Relaxed structures from a DFT study of gaseous FeCl2(CO)3; name: tricarbonyldichloroiron

They can include metastable forms and fragments. An ion may have rearranged or come apart. Learned potentials proposed many of the starting structures.

The neutral form of FeCl2(CO)3 (3 C, 2 Cl, 1 Fe and 3 O atoms, quintet), relaxed in ωB97X-D3(BJ):
9
pbc="F F F"
Fe -0.238 -0.185 0.137
Cl -1.827 -0.157 -1.419
Cl 0.641 -0.76 2.098
C -1.322 1.599 1.21
O -1.953 2.327 1.783
C 0.514 -2.223 -0.751
O 0.724 -3.268 -1.098
C 1.326 1.021 -0.75
O 2.135 1.645 -1.21

The cation of FeCl2(CO)3 (3 C, 2 Cl, 1 Fe and 3 O atoms, charge +1, sextet), relaxed in ωB97X-D3(BJ):
9
pbc="F F F"
Fe -0.378 -0.288 0.21
Cl -2.145 -0.557 -0.902
Cl -0.049 -1.118 2.116
C -1.091 1.751 1.091
O -1.555 2.637 1.585
C 0.719 -2.041 -0.868
O 1.126 -2.978 -1.314
C 1.283 0.988 -0.729
O 2.089 1.605 -1.188

The anion of FeCl2(CO)3 (3 C, 2 Cl, 1 Fe and 3 O atoms, charge -1, doublet), relaxed in ωB97X-D3(BJ):
9
pbc="F F F"
Fe -0.173 -0.128 0.09
Cl -2.144 -0.439 -1.126
Cl 0.036 -1.109 2.2
C -0.918 1.353 0.879
O -1.381 2.267 1.368
C 0.507 -1.658 -0.664
O 0.924 -2.605 -1.131
C 1.146 0.844 -0.588
O 2.003 1.476 -1.028
